Relaxed surfaces of N12Ti2Sr9Be4Ba (P21/m)

Miller indices refer to the conventional cell with roughly a = 7.7 Å, b = 3.9 Å, c = 31.6 Å, beta = 90.0°. A slab's termination, or an adsorbate's site, needn't be the most stable one. Unless it was free, the lattice is the bulk crystal's, which may come from another functional.

A (21-2) slab (8 Ba, 32 Be, 96 N, 72 Sr and 16 Ti atoms), relaxed in r2SCAN:
224
Lattice="10.9203 0 0 5.4625 31.9406 0 0 0 26.3313" pbc="T T F"
Ba 11.381 14.075 7.82
Sr 5.151 14.184 7.995
Ti 8.175 30.584 8.131
Ti 13.639 30.579 8.13
Be 8.101 11.801 8.17
N 7.19 13.018 8.157
N 2.73 13.504 8.184
Be 2.857 11.982 8.279
N 8.166 28.767 8.311
N 13.633 28.762 8.311
Sr 5.442 28.624 8.443
Sr 10.903 28.633 8.441
Sr 11.109 10.228 8.594
N 8.594 10.432 8.631
N 2.942 10.51 8.639
Sr 5.634 10.483 8.595
N 5.446 26.098 8.934
N 10.903 26.112 8.931
Sr 8.167 26.344 8.859
Sr 13.624 26.335 8.858
Sr 2.956 8.141 9.067
Sr 8.342 8.113 9.056
Be 5.379 24.557 9.072
Be 10.85 24.572 9.071
Be 5.566 6.363 9.246
N 11.142 7.834 9.209
N 5.65 7.911 9.186
N 6.834 31.288 9.163
N 9.527 31.258 9.166
N 12.296 31.276 9.161
N 14.988 31.259 9.165
Be 11.028 6.296 9.252
Sr 13.527 22.738 9.48
Sr 8.056 22.776 9.472
N 5.313 23.055 9.465
N 10.792 23.072 9.466
Sr 2.749 4.6 9.622
Sr 8.216 4.594 9.622
N 5.472 4.843 9.571
N 10.925 4.784 9.575
Sr 5.344 20.617 9.833
Sr 10.776 20.648 9.825
Sr 5.469 2.31 9.883
Sr 10.931 2.28 9.879
Be 8.022 18.812 9.896
N 13.504 20.29 9.934
N 8.074 20.354 9.92
Be 13.612 18.757 10.04
N 2.741 2.178 10.104
N 8.188 2.175 10.1
Ba 8.108 14.57 10.156
N 7.968 17.289 10.163
Ba 10.92 17.049 10.302
Ti 2.731 0.375 10.37
Ti 8.186 0.373 10.367
N 11.02 14.35 10.396
N 13.68 17.244 10.381
Sr 5.371 16.996 10.503
N 5.318 14.415 10.572
Sr 2.747 14.676 10.611
Ti 5.455 30.978 10.603
Ti 10.916 30.978 10.602
Be 11.047 12.83 10.775
Be 5.491 12.866 10.789
N 5.453 29.186 10.983
N 10.914 29.186 10.984
N 11.089 11.333 11.121
N 5.593 11.357 11.135
Sr 8.18 29.113 11.069
Sr 13.64 29.11 11.066
Sr 2.881 11.021 11.195
Sr 8.351 11.023 11.151
N 8.173 26.507 11.471
N 13.632 26.497 11.47
Sr 5.439 26.703 11.481
Sr 10.899 26.706 11.48
Sr 5.616 8.735 11.623
Sr 11.067 8.702 11.645
N 2.893 8.455 11.686
N 8.348 8.452 11.681
Be 8.116 24.994 11.745
Be 13.572 24.983 11.74
N 6.832 31.894 11.824
N 9.554 31.901 11.824
N 12.29 31.895 11.821
N 15.013 31.906 11.821
Be 2.817 6.928 11.901
Be 8.276 6.926 11.9
N 8.056 23.472 11.991
N 13.509 23.461 11.994
N 2.749 5.404 12.107
N 8.215 5.401 12.108
Sr 5.329 23.254 12.089
Sr 10.787 23.253 12.086
Sr 5.486 5.189 12.159
Sr 10.944 5.173 12.159
N 5.324 20.707 12.471
N 10.783 20.67 12.461
Sr 13.526 20.933 12.486
Sr 8.055 20.954 12.484
N 5.469 2.666 12.629
N 10.929 2.663 12.637
Sr 2.743 2.806 12.653
Sr 8.203 2.805 12.652
Be 10.905 19.164 12.722
Be 5.332 19.197 12.758
Ba 8.152 17.448 12.932
N 11.009 17.632 12.914
Ti 5.464 0.879 13.003
Ti 10.925 0.877 13.007
Sr 13.652 17.379 13.036
N 5.344 17.669 12.967
Sr 10.925 15.028 13.295
Ti 8.192 31.528 13.328
Ti 13.652 31.53 13.324
N 8.313 14.738 13.364
N 2.647 14.775 13.418
Ba 5.505 14.958 13.399
Be 2.751 13.242 13.609
Be 8.325 13.21 13.574
Sr 5.454 29.602 13.68
Sr 10.914 29.601 13.679
N 8.188 29.741 13.703
N 13.647 29.744 13.694
Sr 5.602 11.453 13.847
Sr 11.051 11.474 13.846
N 2.874 11.737 13.871
N 8.333 11.7 13.861
Sr 2.869 9.154 14.245
Sr 8.327 9.153 14.242
N 5.442 27.006 14.223
N 10.907 27.003 14.224
Sr 8.171 27.218 14.172
Sr 13.633 27.234 14.173
N 5.6 8.935 14.34
N 11.067 8.946 14.338
Be 5.381 25.481 14.431
Be 10.839 25.479 14.43
N 1.366 0.511 14.51
N 4.103 0.506 14.507
N 6.825 0.513 14.507
N 9.564 0.5 14.511
Be 5.541 7.413 14.586
Be 11.004 7.424 14.591
N 10.764 23.952 14.645
Sr 8.041 23.672 14.708
Sr 13.51 23.705 14.687
N 5.309 23.955 14.651
Sr 8.218 5.704 14.85
Sr 2.757 5.701 14.851
N 5.484 5.9 14.861
N 10.945 5.91 14.861
Sr 10.775 21.386 15.136
N 8.063 21.05 15.196
N 13.488 21.074 15.21
Sr 5.306 21.383 15.18
N 2.742 3.221 15.348
N 8.203 3.221 15.348
Sr 5.476 3.294 15.262
Sr 10.937 3.297 15.266
Be 8.166 19.541 15.542
Be 13.53 19.577 15.557
Ti 2.741 1.429 15.729
Ti 8.201 1.429 15.729
Sr 10.91 17.731 15.72
Sr 8.286 15.41 15.829
N 8.338 17.992 15.759
N 13.557 18.057 15.935
Ti 5.463 0.091 15.961
Ti 10.929 0.093 15.964
N 10.896 15.163 15.95
Ba 2.737 15.358 16.03
N 5.689 15.118 16.168
Ba 5.548 17.837 16.176
N 5.469 30.232 16.231
N 10.915 30.229 16.228
Be 10.965 13.65 16.292
N 5.582 12.053 16.411
N 11.073 12.117 16.398
Be 5.635 13.595 16.436
Sr 8.187 30.097 16.448
Sr 2.881 11.758 16.506
Sr 8.313 11.79 16.499
Sr 13.646 30.127 16.452
Sr 5.441 27.813 16.71
Sr 10.908 27.806 16.709
N 8.185 27.564 16.76
N 13.651 27.623 16.756
N 2.864 9.335 16.865
N 8.344 9.352 16.866
Sr 5.601 9.631 16.859
Sr 11.05 9.669 16.851
N 8.006 24.496 17.145
N 13.435 24.573 17.122
Be 8.091 26.044 17.086
Be 13.549 26.111 17.079
N 1.361 1.131 17.171
N 4.129 1.149 17.166
N 6.822 1.119 17.169
N 9.589 1.148 17.167
Be 2.806 7.835 17.26
Be 8.277 7.85 17.259
Sr 5.315 24.294 17.275
Sr 10.7 24.266 17.265
N 2.753 6.295 17.401
N 8.21 6.309 17.397
Sr 5.489 6.063 17.472
Sr 10.953 6.072 17.474
Sr 8.022 21.923 17.736
N 10.715 21.897 17.693
N 5.063 21.975 17.7
Sr 13.467 22.179 17.737
Sr 2.753 3.774 17.89
Sr 8.214 3.783 17.888
N 5.491 3.639 18.02
N 10.944 3.645 18.02
N 10.927 18.903 18.147
Be 10.799 20.425 18.052
Ti 5.482 1.823 18.2
Ti 10.938 1.828 18.201
N 6.466 19.389 18.174
Be 5.556 20.606 18.162
Sr 8.506 18.223 18.336
Ba 13.196 18.332 18.512

A (212) slab (8 Ba, 32 Be, 96 N, 72 Sr and 16 Ti atoms), relaxed in r2SCAN:
224
Lattice="10.9203 0 0 5.4474 31.9424 0 0 0 26.3308" pbc="T T F"
Ba 3.223 18.61 7.813
Sr 7.862 18.76 7.957
Ti 5.438 2.306 8.135
Ti 10.901 2.304 8.133
N 9.983 19.782 8.125
N 5.431 19.391 8.162
Be 10.798 21.064 8.157
N 5.43 4.123 8.32
N 10.896 4.121 8.318
Be 5.535 20.914 8.256
Sr 8.166 4.252 8.448
Sr 2.707 4.264 8.451
N 5.628 22.385 8.623
Sr 8.325 22.45 8.576
N 11.224 22.457 8.627
Sr 13.769 22.613 8.579
Sr 5.433 6.549 8.872
Sr 10.888 6.544 8.869
N 2.706 6.794 8.947
N 8.17 6.768 8.943
Sr 11.033 24.777 9.049
Be 2.661 8.336 9.087
Be 8.114 8.308 9.082
Sr 5.617 24.744 9.05
N 1.331 1.623 9.166
N 4.097 1.603 9.164
N 6.789 1.625 9.167
N 9.558 1.603 9.163
N 8.327 24.979 9.178
N 13.811 25.034 9.193
Be 8.256 26.527 9.236
Be 13.72 26.575 9.24
N 2.615 9.84 9.48
N 8.055 9.807 9.476
Sr 5.335 10.143 9.49
Sr 10.813 10.119 9.489
N 8.18 28.047 9.562
N 13.635 28.09 9.565
Sr 5.456 28.284 9.612
Sr 10.921 28.29 9.614
Sr 8.075 12.226 9.844
Sr 2.611 12.283 9.855
N 10.78 12.54 9.943
Be 5.299 14.137 9.94
Sr 8.178 30.578 9.877
Sr 13.639 30.597 9.876
N 5.357 12.594 9.951
Be 10.892 14.075 9.994
N 5.45 30.705 10.095
N 10.9 30.709 10.099
N 5.252 15.664 10.219
Ba 10.881 18.338 10.173
N 10.979 15.591 10.293
Ba 8.166 15.801 10.293
Ti 5.449 0.567 10.369
Ti 10.914 0.565 10.367
N 13.713 18.533 10.393
Sr 13.574 15.938 10.486
N 8.022 18.461 10.52
Ti 2.717 1.903 10.604
Ti 8.178 1.901 10.606
Sr 5.416 18.198 10.587
Be 8.185 20.012 10.754
Be 13.741 20.052 10.759
N 2.716 3.696 10.988
N 8.177 3.692 10.991
Sr 5.442 3.77 11.075
Sr 10.903 3.768 11.073
N 8.284 21.514 11.113
N 13.769 21.555 11.099
Sr 11.033 21.864 11.141
Sr 5.565 21.861 11.171
Sr 2.702 6.178 11.493
Sr 8.165 6.17 11.492
N 5.437 6.38 11.483
N 10.895 6.376 11.482
Sr 8.297 24.149 11.613
Sr 13.753 24.173 11.627
N 5.578 24.428 11.675
N 11.027 24.428 11.678
N 1.355 0.975 11.821
N 4.091 0.986 11.824
N 6.814 0.976 11.824
N 9.552 0.977 11.821
Be 5.386 7.894 11.754
Be 10.849 7.89 11.755
Be 5.513 25.955 11.889
Be 10.969 25.955 11.895
N 5.335 9.417 12
N 10.799 9.412 12.005
Sr 2.61 9.637 12.1
Sr 8.072 9.615 12.098
N 5.456 27.48 12.096
N 10.92 27.481 12.098
Sr 8.191 27.692 12.149
Sr 13.65 27.703 12.149
Sr 5.343 11.923 12.503
Sr 10.804 11.943 12.506
N 2.607 12.203 12.491
N 8.064 12.181 12.478
Sr 5.451 30.072 12.645
Sr 10.911 30.072 12.648
N 8.178 30.212 12.624
N 13.638 30.215 12.63
Be 8.183 13.687 12.737
Be 2.605 13.719 12.75
N 8.283 15.218 12.922
N 2.619 15.254 12.935
Sr 10.93 15.53 12.915
Ti 2.727 0.056 13.002
Ti 8.187 0.057 13.005
Ba 5.402 15.389 13.016
Ti 5.452 1.346 13.329
Ti 10.912 1.344 13.326
Ba 8.224 17.955 13.315
Sr 13.617 17.814 13.416
N 5.344 18.126 13.408
N 11.007 18.09 13.396
Be 11.021 19.624 13.581
Be 5.444 19.657 13.594
N 5.449 3.132 13.707
N 10.909 3.129 13.701
Sr 2.715 3.271 13.683
Sr 8.176 3.272 13.686
N 11.02 21.141 13.84
Sr 8.283 21.421 13.827
Sr 13.742 21.4 13.824
N 5.562 21.163 13.852
Sr 10.896 5.64 14.182
Sr 5.435 5.651 14.182
N 2.706 5.863 14.233
N 8.17 5.864 14.234
Sr 5.554 23.728 14.233
Sr 11.016 23.707 14.23
N 8.291 23.926 14.33
N 13.748 23.931 14.325
Be 2.657 7.389 14.436
Be 8.113 7.389 14.441
N 1.365 0.426 14.507
N 4.088 0.416 14.507
N 6.824 0.426 14.509
N 9.547 0.424 14.509
Be 8.24 25.45 14.577
Be 13.697 25.454 14.576
N 2.599 8.916 14.652
N 8.049 8.916 14.656
Sr 5.329 9.194 14.718
Sr 10.793 9.171 14.703
N 8.189 26.964 14.847
N 13.651 26.967 14.849
Sr 5.462 27.173 14.839
Sr 10.924 27.166 14.838
Sr 2.594 11.48 15.19
Sr 8.061 11.483 15.16
N 5.342 11.83 15.218
N 10.778 11.788 15.232
Sr 8.184 29.574 15.256
N 10.911 29.648 15.343
Sr 13.643 29.576 15.258
N 5.45 29.652 15.34
Be 5.441 13.332 15.577
Be 10.806 13.292 15.572
Sr 8.21 15.146 15.744
Ti 5.449 31.443 15.725
Ti 10.909 31.441 15.727
N 5.604 14.882 15.811
Sr 10.973 17.406 15.845
N 10.833 14.81 15.938
Ti 2.729 0.834 15.961
Ti 8.185 0.837 15.964
Ba 5.46 17.542 16.037
N 13.568 17.753 16.037
N 8.374 17.68 16.112
N 2.727 2.635 16.232
N 8.177 2.638 16.236
Ba 2.745 15.006 16.158
Be 13.654 19.269 16.336
Be 8.327 19.207 16.391
N 8.27 20.75 16.38
N 13.766 20.804 16.388
Sr 10.907 2.747 16.455
Sr 5.448 2.766 16.453
Sr 5.551 21.118 16.486
Sr 11.016 21.061 16.476
Sr 2.705 5.053 16.717
Sr 8.17 5.06 16.719
N 5.446 5.297 16.769
N 10.911 5.254 16.766
Sr 8.292 23.201 16.841
Sr 13.734 23.224 16.842
N 5.571 23.536 16.855
N 11.011 23.504 16.851
Be 5.37 6.817 17.094
Be 10.826 6.769 17.09
N 10.736 8.31 17.138
N 5.299 8.365 17.153
Be 5.512 25.036 17.249
Be 10.965 25.008 17.244
N 6.837 31.719 17.163
N 9.529 31.74 17.167
N 12.296 31.721 17.165
N 14.988 31.74 17.168
Sr 2.594 8.567 17.281
Sr 8.009 8.599 17.281
N 5.456 26.576 17.388
N 10.92 26.55 17.383
Sr 8.193 26.795 17.459
Sr 13.658 26.8 17.461
N 2.402 10.887 17.704
N 7.998 10.959 17.708
Sr 10.778 10.731 17.752
Sr 5.301 10.894 17.755
Sr 5.46 29.092 17.882
Sr 10.92 29.08 17.88
N 8.196 29.221 18.01
N 13.651 29.223 18.013
Be 8.091 12.43 18.075
Be 2.828 12.28 18.174
N 3.643 13.562 18.206
N 8.195 13.953 18.169
Ti 8.188 31.037 18.196
Ti 13.645 31.039 18.198
Sr 5.764 14.584 18.374
Ba 10.404 14.733 18.517

A (11-1) slab (6 Ba, 24 Be, 72 N, 54 Sr and 12 Ti atoms), relaxed in r2SCAN with the first 68 atoms held:
168
Lattice="8.6368 0 0 -1.7301 31.6598 0 0 0 26.9526" pbc="T T F"
N 0.43 23.129 11.385
Ti 6.473 30.854 11.404
Sr 3.041 14.517 11.471
Sr 5.613 4.971 11.64
N 6.474 29.038 11.604
Sr 0.425 20.589 11.66
N 5.613 2.434 11.917
Sr 3.021 10.893 11.858
Sr 6.474 26.502 11.882
Ti 5.613 0.618 12.116
N 3.026 8.346 12.139
Ba 0.439 17.002 12.06
N -0.435 31.609 12.19
Be 3.025 6.812 12.307
Sr 6.473 22.972 12.268
N 0.537 14.281 12.408
N 3.023 5.28 12.474
N 6.477 20.441 12.547
Sr 3.884 28.982 12.478
Be 0.494 12.751 12.554
N 0.429 11.219 12.689
Be 6.413 18.909 12.683
Sr 3.023 2.677 12.759
N 6.37 17.379 12.829
N 3.884 26.38 12.763
Be 3.882 24.848 12.93
N 7.342 0.05 13.047
Sr 0.434 8.688 12.969
N 3.881 23.314 13.098
Ti 1.294 31.041 13.12
Ba 6.468 14.658 13.176
N 1.294 29.226 13.32
Sr 0.433 5.158 13.355
Sr 3.886 20.767 13.379
N 0.433 2.622 13.633
Sr 6.482 11.071 13.577
Sr 1.293 26.689 13.597
Ti 0.433 0.806 13.832
Sr 3.865 17.143 13.766
N 4.752 0.139 13.905
N 6.476 8.531 13.852
Be 6.478 6.998 14.021
N 3.813 14.488 14.03
Sr 1.295 23.151 13.986
N 6.481 5.466 14.19
Be 3.836 12.958 14.21
Sr -1.296 29.171 14.194
N 1.293 20.604 14.264
N 3.89 11.432 14.404
Sr 6.479 2.865 14.474
Be 1.348 19.078 14.458
N -1.297 26.57 14.478
N 1.37 17.548 14.638
Be -1.295 25.038 14.647
Sr 3.888 8.885 14.682
N 2.162 0.237 14.763
N 7.344 23.505 14.816
Ti 4.75 31.23 14.836
Sr 1.318 14.893 14.902
N 4.75 29.414 15.035
Sr 3.89 5.347 15.071
Sr 7.338 20.965 15.092
N 3.889 2.81 15.349
Sr 1.298 11.269 15.289
Sr 4.75 26.878 15.313
Ti 3.89 0.994 15.548
Ba 7.352 17.378 15.492
N 1.302 8.722 15.57
N 4.171 30.961 8.091
Sr 7.053 4.6 8.309
Sr 4.452 10.44 8.484
Ba 2.019 16.547 8.511
N 7.092 2.144 8.726
Ti 7.33 0.335 8.786
Be 4.596 6.462 8.889
N 4.393 7.985 8.917
Sr -0.704 22.522 9.006
Sr 5.466 28.417 9.017
Be 2.105 12.487 9.141
N 1.933 14.018 9.139
N 4.756 4.924 9.173
Sr 4.68 2.309 9.337
Be -0.569 18.554 9.264
N 2.176 10.94 9.393
N -0.458 16.989 9.434
N -0.729 20.08 9.388
Ba -0.575 14.341 9.488
Be 5.51 24.469 9.548
N 5.347 25.992 9.588
N -1.263 31.313 9.609
Sr 2.073 8.4 9.667
Ti 3.258 30.574 9.673
N 5.625 22.924 9.813
Sr 2.255 4.782 10.041
N 3.149 28.776 10.02
Sr 5.546 20.401 10.073
Sr -0.347 10.707 10.277
Sr 2.998 26.322 10.316
N 2.152 2.305 10.357
Sr 5.665 16.687 10.427
Ti 2.017 0.498 10.471
N 8.237 5.121 10.502
Be 8.222 6.671 10.5
N -0.367 8.198 10.593
N 5.666 11.047 10.643
N 4.781 31.441 10.552
Be 5.583 12.6 10.669
Sr 3.104 22.714 10.696
N 5.613 14.131 10.797
Sr 0.475 28.771 10.811
N 3.143 17.148 10.869
Be 3.076 18.701 10.918
Sr 8.206 2.574 10.963
Sr 5.644 8.488 11.115
N 3.089 20.23 11.057
N 2.082 31.501 11.106
Be 0.439 24.684 11.232
N 0.51 26.222 11.247
N 1.217 5.628 15.704
Be 1.292 7.166 15.723
N 8.281 0.348 15.844
Sr 4.72 23.372 15.834
N 7.276 11.599 15.895
Sr 2.157 29.275 15.991
Sr 1.252 3.08 16.142
Be 7.407 13.119 16.1
N 4.604 17.756 16.105
N 7.422 14.67 16.166
Be 4.691 19.281 16.24
Sr 7.261 9.128 16.262
N 4.706 20.833 16.278
N 5.582 0.407 16.4
N 2.088 23.653 16.358
N 2.126 26.73 16.449
Be 2.138 25.18 16.45
Ti -0.291 31.351 16.482
Sr 7.366 5.527 16.636
N -0.427 29.544 16.596
Ba 4.71 15.15 16.695
Sr 2.077 21.157 16.71
N 7.215 3.073 16.933
Sr 4.821 11.454 16.854
Sr -0.53 27.068 16.913
N 4.736 8.927 17.133
Sr 2.23 17.461 17.105
N 2.99 0.535 17.342
Ti 7.105 1.274 17.279
Sr -0.352 23.455 17.291
N 5.017 5.858 17.362
Be 4.85 7.383 17.4
N 2.122 14.863 17.405
N 2.464 11.787 17.554
Be 2.236 13.307 17.621
N -0.446 20.92 17.557
Sr 5.683 29.54 17.617
N 5.607 26.926 17.779
Sr 4.899 3.435 17.936
Sr 2.434 9.346 17.947
N -0.058 17.866 17.873
Be -0.279 19.39 17.874
N 5.964 23.864 18.035
Be 5.765 25.387 18.064
N 3.27 29.704 18.226
Ti 3.034 31.513 18.167
Sr -0.096 15.372 18.309
Sr 5.912 21.399 18.457
Sr 3.31 27.248 18.644
N 6.195 0.885 18.86
